Relaxed structures: CaSi on BeTe(001)

The contact is strained to fit the semiconductor's face, in one or more orientations, and the learned potential PET-MAD chose the terminations. DFT then relaxed each cell, with the semiconductor's middle held.

A periodic cell with two interfaces (Be24Ca15Si12Te30), relaxed in r2SCAN:
81
Lattice="4.0024 4.0024 0 -8.0047 4.0024 0 -2.3911 -1.0843 41.6493" pbc="T T T"
Te -4.002 2.001 0
Te 0 2.001 0
Te -4.002 6.004 0
Be -2.001 2.001 1.415
Be -6.004 6.004 1.415
Be -2.001 6.003 1.415
Te -6.003 4.002 2.83
Te -2.001 4.002 2.83
Te 2.001 4.002 2.83
Be -8.005 4.002 4.245
Be -4.002 4.002 4.245
Be 0 4.002 4.245
Te -4.006 2.001 5.654
Te 0 1.999 5.664
Te -4.002 6.007 5.663
Be -2.011 1.997 7.07
Be -6.002 5.998 7.085
Be -1.997 6.012 7.079
Te -5.982 4 8.515
Te -2.014 4.005 8.474
Te 1.986 4 8.483
Be -8.02 3.997 9.89
Be -3.941 3.98 9.946
Be -0.046 4.023 9.886
Te -3.999 1.963 11.334
Te -0.047 1.993 11.329
Te -4.014 6.061 11.427
Ca -5.885 3.914 12.653
Ca 1.852 4.13 12.902
Te 0.171 1.344 14.731
Te -3.72 4.203 15.029
Si -2.633 0.682 16.243
Ca -1.25 3.488 16.667
Ca -5.569 5.819 16.807
Si -4.11 2.444 16.95
Si -0.374 0.502 17.179
Ca -6.538 2.791 18.815
Si -3.673 3.862 18.923
Si 0.31 1.944 18.997
Ca -2.604 0.818 19.084
Ca -5.373 5.548 20.84
Si -0.255 0.503 20.898
Si -4.285 2.555 20.932
Ca -1.388 3.571 20.916
Ca -2.543 0.79 22.889
Si 0.324 1.826 22.855
Ca -6.62 2.852 22.879
Si -3.692 3.861 22.881
Si -4.314 2.442 24.73
Si -0.254 0.574 24.839
Ca -1.38 3.545 24.893
Ca -5.354 5.566 24.942
Si 0.336 1.898 26.719
Ca -2.447 0.794 26.996
Te -3.725 3.749 26.982
Ca -6.708 3.225 27.984
Ca -0.436 2.851 29.429
Te -2.414 0.872 30.277
Te -2.405 5.038 30.25
Te -6.346 4.916 30.415
Be -4.443 1.028 31.722
Be -4.344 4.928 31.749
Be -0.349 0.816 31.775
Te -0.415 2.931 33.115
Te -8.388 2.891 33.202
Te -4.376 2.945 33.179
Be -6.382 2.925 34.593
Be -2.386 2.919 34.576
Be 1.595 2.917 34.562
Te -2.392 0.915 35.982
Te -6.399 4.927 35.991
Te -2.384 4.919 35.992
Be -4.392 0.917 37.404
Be -0.39 0.917 37.404
Be -4.392 4.919 37.404
Te -8.395 2.918 38.819
Te -4.392 2.918 38.819
Te -0.39 2.918 38.819
Be -6.393 2.918 40.234
Be -2.391 2.918 40.234
Be 1.611 2.918 40.234

A periodic cell with two interfaces (Be48Ca31Si24Te55), relaxed in r2SCAN:
158
Lattice="8.0047 0 0 0 12.0071 0 -2.0025 -3.7388 39.4798" pbc="T T T"
Te 0 2.001 0
Te 4.002 2.001 0
Te 0 6.003 0
Te 4.002 6.003 0
Te 0 10.006 0
Te 4.002 10.006 0
Be 2.001 2.001 1.415
Be 6.004 2.001 1.415
Be 2.001 6.003 1.415
Be 6.004 6.003 1.415
Be 2.001 10.006 1.415
Be 6.004 10.006 1.415
Te 2.001 0 2.83
Te 6.003 0 2.83
Te 2.001 4.002 2.83
Te 6.003 4.002 2.83
Te 2.001 8.005 2.83
Te 6.003 8.005 2.83
Be 0 0 4.245
Be 4.002 0 4.245
Be 0 4.002 4.245
Be 4.002 4.002 4.245
Be 0 8.005 4.245
Be 4.002 8.005 4.245
Te -0.001 1.986 5.646
Te 4.002 1.986 5.646
Te -0.001 6.021 5.651
Te 4.002 6.021 5.651
Te -0.001 10.007 5.662
Te 4.001 10.007 5.662
Be 2 1.981 7.058
Be 6.003 1.981 7.059
Be 2 6.032 7.067
Be 6.003 6.032 7.067
Be 2 10.013 7.088
Be 6.002 10.013 7.088
Te 2 4.002 8.397
Te 6.002 4.002 8.397
Te 1.999 -0.01 8.516
Te 6.002 -0.011 8.516
Te 2 8.035 8.522
Te 6.002 8.036 8.522
Be -0.002 3.994 9.776
Be 4.001 3.994 9.776
Be -0.002 0.028 9.952
Be 4 0.028 9.952
Be -0.002 8.003 9.959
Be 4 8.003 9.959
Te -0.001 5.913 11.237
Te 4.002 5.913 11.237
Te -0.001 2.102 11.268
Te 4.001 2.102 11.268
Te -0.002 10.028 11.52
Te 4 10.028 11.52
Ca 2 0.427 12.894
Ca 6.002 0.425 12.892
Ca 2 7.386 12.995
Ca 6.002 7.388 12.998
Ca -0.003 4.049 13.917
Ca 3.997 4.049 13.916
Ca -0.001 9.989 14.616
Ca 4 9.989 14.616
Si 0 1.022 15.241
Si 3.999 1.022 15.241
Si 0 7.076 15.303
Si 3.998 7.076 15.303
Si 1.998 5.564 15.646
Si 6.001 5.566 15.647
Si 1.999 -0.326 15.919
Si 6.002 -0.323 15.916
Ca 1.999 2.679 16.975
Ca 6.001 2.679 16.977
Ca 1.999 8.573 17.137
Ca 6.001 8.568 17.13
Ca -0.005 5.786 18.142
Ca 4.003 5.786 18.142
Ca -0.018 -0.169 18.233
Ca 4.016 -0.168 18.233
Si -0.007 2.829 19.401
Si 4.005 2.829 19.401
Si -0.021 8.844 19.468
Si 4.018 8.844 19.468
Si 1.999 1.456 19.949
Si 1.998 7.375 19.922
Si 6.001 1.44 19.977
Si 6.001 7.373 19.953
Ca 1.998 -1.507 21.017
Ca 6.001 -1.565 21.239
Ca 1.999 4.417 21.168
Ca 6.001 4.42 21.168
Ca 0.083 7.65 22.273
Ca 3.915 7.651 22.272
Ca 0.011 1.57 22.367
Ca 3.986 1.57 22.367
Si -0.032 4.455 23.495
Si 4.028 4.453 23.495
Si 1.999 9.589 23.714
Si -0.076 -1.22 23.885
Si 4.073 -1.219 23.884
Si 6.001 3.122 24.147
Si 1.998 3.194 24.141
Si 6.001 9.215 24.096
Ca 5.999 6.224 24.694
Te 2.002 7.165 24.702
Ca 1.998 0.293 25.576
Ca 5.999 0.313 25.638
Ca 0.099 3.992 26.539
Ca 3.897 3.992 26.539
Ca -0.013 8.775 26.496
Ca 4.01 8.772 26.5
Te 6.002 6.314 27.873
Te 1.999 -1.612 28.173
Te 6.001 -1.593 28.209
Te 1.999 2.16 28.195
Te 6 2.24 28.167
Te 1.999 6.254 28.151
Be 0.032 6.252 29.548
Be 3.968 6.252 29.547
Be -0.003 -1.707 29.606
Be 4.001 -1.707 29.606
Be -0.016 2.24 29.6
Be 4.013 2.24 29.601
Te -0.002 0.266 31.041
Te 4.001 0.266 31.041
Te -0.022 4.269 30.983
Te 4.021 4.269 30.984
Te -0.013 8.257 30.97
Te 4.013 8.257 30.97
Be 2 0.268 32.432
Be 6.002 0.259 32.433
Be 2 4.281 32.384
Be 6.002 4.264 32.413
Be 2 8.254 32.384
Be 6.002 8.262 32.399
Te 2 -1.75 33.819
Te 6.003 -1.748 33.828
Te 2 2.281 33.822
Te 6.003 2.267 33.833
Te 2 6.268 33.817
Te 6.003 6.267 33.824
Be -0.001 -1.738 35.235
Be 4.001 -1.738 35.235
Be -0.001 2.265 35.235
Be 4.001 2.265 35.235
Be -0.001 6.267 35.235
Be 4.001 6.267 35.235
Te -0.001 0.264 36.65
Te 4.001 0.264 36.65
Te -0.001 4.266 36.65
Te 4.001 4.266 36.65
Te -0.001 8.268 36.65
Te 4.001 8.268 36.65
Be 2 0.264 38.065
Be 6.002 0.264 38.065
Be 2 4.266 38.065
Be 6.002 4.266 38.065
Be 2 8.268 38.065
Be 6.002 8.268 38.065

A periodic cell with two interfaces (Be32Ca23Si18Te37), relaxed in r2SCAN:
110
Lattice="4.0024 4.0024 0 -8.0047 8.0047 0 0.6869 -0.7122 42.0034" pbc="T T T"
Te 0 2.001 0
Te -4.002 6.003 0
Te 0 6.003 0
Te -4.002 10.006 0
Be -2.001 2.001 1.415
Be 2.001 2.001 1.415
Be -6.004 6.004 1.415
Be -2.001 6.003 1.415
Te -2.001 4.002 2.83
Te 2.001 4.002 2.83
Te -6.003 8.005 2.83
Te -2.001 8.005 2.83
Be 0 0 4.245
Be -4.002 4.002 4.245
Be 0 4.002 4.245
Be -4.002 8.005 4.245
Te -0.002 1.999 5.654
Te -4.008 6.003 5.664
Te -0.004 6.003 5.661
Te -4.008 10 5.663
Be 1.99 2.003 7.063
Be -2.007 6.004 7.066
Be 2.002 5.983 7.056
Be -2.009 9.998 7.068
Te -1.988 3.986 8.451
Te 1.998 3.993 8.495
Te -6.046 8.002 8.469
Te -2.012 8.001 8.505
Be -3.934 3.935 9.856
Be 4.003 3.948 9.918
Be -0.029 4.033 9.876
Be -4.092 8.062 9.859
Te -4.013 5.998 11.262
Te -0.006 2.017 11.367
Te 0.041 5.966 11.35
Te -4.081 9.993 11.398
Ca -2 7.988 12.287
Ca 2.012 4.062 12.81
Ca -1.354 3.565 13.836
Ca -6.411 8.765 13.803
Ca -3.996 6.062 14.373
Si 0.81 5.486 15.288
Si -1.922 8.098 15.276
Si -4.542 10.884 15.286
Si 1.117 3.153 15.683
Si -1.498 5.808 15.818
Si -4.214 8.568 15.789
Ca -0.822 1.23 17.036
Ca -3.476 3.847 17.114
Ca -6.187 6.574 17.111
Ca 2.617 2.011 18.215
Ca -0.039 4.653 18.231
Ca -2.711 7.328 18.225
Si 0.665 0.042 19.527
Si -2.019 2.696 19.506
Si -4.674 5.36 19.499
Si 2.361 4.403 20.035
Si -0.308 7.074 20.111
Si -2.97 9.739 20.061
Ca 0.371 2.465 21.305
Ca -4.915 7.747 21.329
Ca -2.277 5.104 21.412
Ca 3.839 3.219 22.48
Ca 1.182 5.894 22.538
Ca -1.484 8.551 22.566
Si 1.864 1.264 23.636
Si -0.755 3.899 23.735
Si -3.485 6.575 23.798
Si -0.453 1.558 24.244
Si -5.82 6.976 24.258
Si -2.98 4.319 24.559
Be 0.994 0.409 25.577
Ca 1.574 3.559 25.626
Ca -1.001 6.333 25.573
Ca -3.825 9.062 25.557
Te -1.768 8.415 27.633
Te 1.496 1.099 27.91
Ca -2.622 3.88 27.851
Te 0.477 4.982 28.154
Ca -4.447 7.12 29.001
Ca 2.932 3.639 29.541
Te -3.232 4.97 30.735
Te -3.343 9.412 30.804
Be -1.25 9.22 32.089
Be -1.732 5.244 32.521
Be -4.806 9.313 32.641
Te 2.618 3.398 33.423
Te -1.271 3.183 33.474
Te -5.306 7.214 33.573
Te -1.305 7.302 33.589
Be -3.229 3.265 34.934
Be 0.664 3.305 34.917
Be -3.385 11.316 34.902
Be -3.306 7.281 35.016
Te 0.687 1.292 36.337
Te -3.308 5.268 36.37
Te 0.694 5.285 36.359
Te -3.329 9.313 36.354
Be -1.314 5.291 37.758
Be 2.688 5.291 37.758
Be -5.317 9.294 37.758
Be -1.314 9.294 37.758
Te -1.314 3.29 39.173
Te 2.688 3.29 39.173
Te -5.317 7.293 39.173
Te -1.314 7.293 39.173
Be 0.687 3.29 40.588
Be -3.315 7.293 40.588
Be 0.687 7.293 40.588
Be -3.315 11.295 40.588

A periodic cell with two interfaces (Be48Ca32Si24Te56), relaxed in r2SCAN:
160
Lattice="4.0024 4.0024 0 -12.0071 12.0071 0 -1.0843 4.0457 40.4491" pbc="T T T"
Te 0 2.001 0
Te -4.002 6.003 0
Te 0 6.004 0
Te -8.005 10.006 0
Te -4.002 10.006 0
Te -8.005 14.008 0
Be -2.001 6.003 1.415
Be 2.001 6.004 1.415
Be -6.003 10.006 1.415
Be -2.001 10.006 1.415
Be -10.006 14.008 1.415
Be -6.003 14.008 1.415
Te -2.001 4.002 2.83
Te 2.001 4.002 2.83
Te -6.003 8.005 2.83
Te -2.001 8.005 2.83
Te -10.006 12.007 2.83
Te -6.003 12.007 2.83
Be 0 4.002 4.245
Be -4.002 8.005 4.245
Be 0 8.005 4.245
Be -8.005 12.007 4.245
Be -4.002 12.007 4.245
Be -8.005 16.009 4.245
Te -0.01 1.994 5.643
Te -0.026 6.002 5.643
Te -7.983 13.999 5.649
Te -4.015 6.015 5.661
Te -7.984 10.004 5.664
Te -4.003 10.014 5.674
Be 1.971 5.954 7.044
Be -10 14.001 7.036
Be -2.016 6.016 7.071
Be -5.997 10.025 7.096
Be -2.002 10.008 7.085
Be -5.977 14.018 7.071
Te -2.053 3.982 8.392
Te 2.006 3.95 8.449
Te -9.999 12.012 8.45
Te -5.975 8.013 8.521
Te -2.008 8.04 8.531
Te -5.989 12.024 8.53
Be -0.089 3.852 9.77
Be 0.061 7.947 9.886
Be -8.066 12.131 9.893
Be -3.956 12.113 9.889
Be -7.957 16.01 9.896
Be -4 7.961 9.956
Te -0.071 5.859 11.087
Te -0.093 1.94 11.284
Te -7.988 10.098 11.291
Te -8.032 14.057 11.408
Te -3.963 6.097 11.491
Te -3.946 10.015 11.617
Ca 1.81 3.913 12.609
Ca -5.981 12.23 12.576
Ca -1.621 7.812 12.721
Ca -6.141 8.21 12.927
Te 1.276 6.898 14.139
Si -4.397 13.138 15.213
Ca -10.294 11.604 15.255
Si -10.911 14.579 15.409
Ca -0.872 4.929 15.481
Ca -3.721 10.129 15.553
Si -1.849 7.897 15.662
Ca -4.273 6.417 16.203
Ca 2.566 5.112 16.272
Si -6.266 8.692 16.266
Ca -6.924 11.747 16.256
Si -8.787 14.105 16.399
Si 0.38 7.551 16.553
Si -2.555 11.218 18.24
Si -9.178 12.539 18.214
Si 0.196 5.883 18.268
Ca -4.518 13.52 18.341
Ca -11.103 14.903 18.407
Ca -1.863 8.218 18.523
Ca -2.4 4.517 19.129
Ca -5.159 9.788 19.074
Ca -7.747 15.15 19.088
Si 2.337 5.518 19.322
Si -4.41 6.801 19.283
Si -7.073 12.137 19.303
Si -7.437 10.574 21.101
Si -10.035 15.96 21.119
Si -0.691 9.29 21.157
Ca -2.701 11.574 21.304
Ca -9.362 12.945 21.328
Ca 0.064 6.301 21.358
Ca -3.234 7.872 21.92
Ca -6.006 13.194 22.014
Ca -0.576 2.569 22.086
Si -2.543 4.873 22.199
Si -5.298 10.207 22.16
Si -7.93 15.554 22.204
Si -5.483 8.544 23.879
Si -8.319 13.986 24.014
Ca -7.672 10.975 24.149
Si 1.179 7.397 24.179
Ca -0.822 9.675 24.244
Ca -10.168 16.353 24.186
Si -3.257 8.202 24.79
Ca -1.372 5.965 24.875
Ca -4.238 11.162 24.954
Si -6.206 13.517 25.02
Si -0.674 2.954 25.197
Ca -6.798 16.488 25.176
Te -6.396 9.189 26.291
Ca 1.077 7.866 27.526
Ca -3.51 8.279 27.74
Ca -6.912 12.14 27.81
Ca -11.168 15.83 27.885
Te -1.137 6.061 28.855
Te -1.082 10 29.003
Te -9.092 14.02 29.009
Te -5.026 14.132 29.135
Te -9.166 17.914 29.148
Te -5.061 10.197 29.376
Be -3.178 6.027 30.508
Be -11.024 13.937 30.52
Be -7.039 14.128 30.501
Be 0.92 6.041 30.584
Be -7.124 10.031 30.634
Be -3.057 10.127 30.635
Te -3.062 8.03 31.941
Te 0.899 8.048 31.937
Te -11.131 16.012 31.918
Te -7.099 12.1 31.981
Te -7.1 16.044 31.987
Te -3.044 12.068 32.054
Be -1.096 4.027 33.365
Be -1.093 8.036 33.377
Be -5.057 8.056 33.408
Be -9.08 12.067 33.385
Be -5.095 12.059 33.388
Be -9.106 16.055 33.364
Te -1.081 6.033 34.78
Te -1.076 10.037 34.794
Te -5.076 10.057 34.807
Te -9.101 14.066 34.795
Te -5.085 14.064 34.801
Te -9.102 18.05 34.784
Be -3.085 6.047 36.204
Be 0.917 6.047 36.204
Be -7.088 10.049 36.204
Be -3.085 10.049 36.204
Be -11.09 14.052 36.204
Be -7.088 14.052 36.204
Te -3.085 8.048 37.619
Te 0.917 8.048 37.619
Te -7.088 12.05 37.619
Te -3.085 12.05 37.619
Te -11.09 16.053 37.619
Te -7.088 16.053 37.619
Be -1.084 4.046 39.034
Be -5.087 8.048 39.034
Be -1.084 8.048 39.034
Be -9.089 12.05 39.034
Be -5.087 12.05 39.034
Be -9.089 16.053 39.034
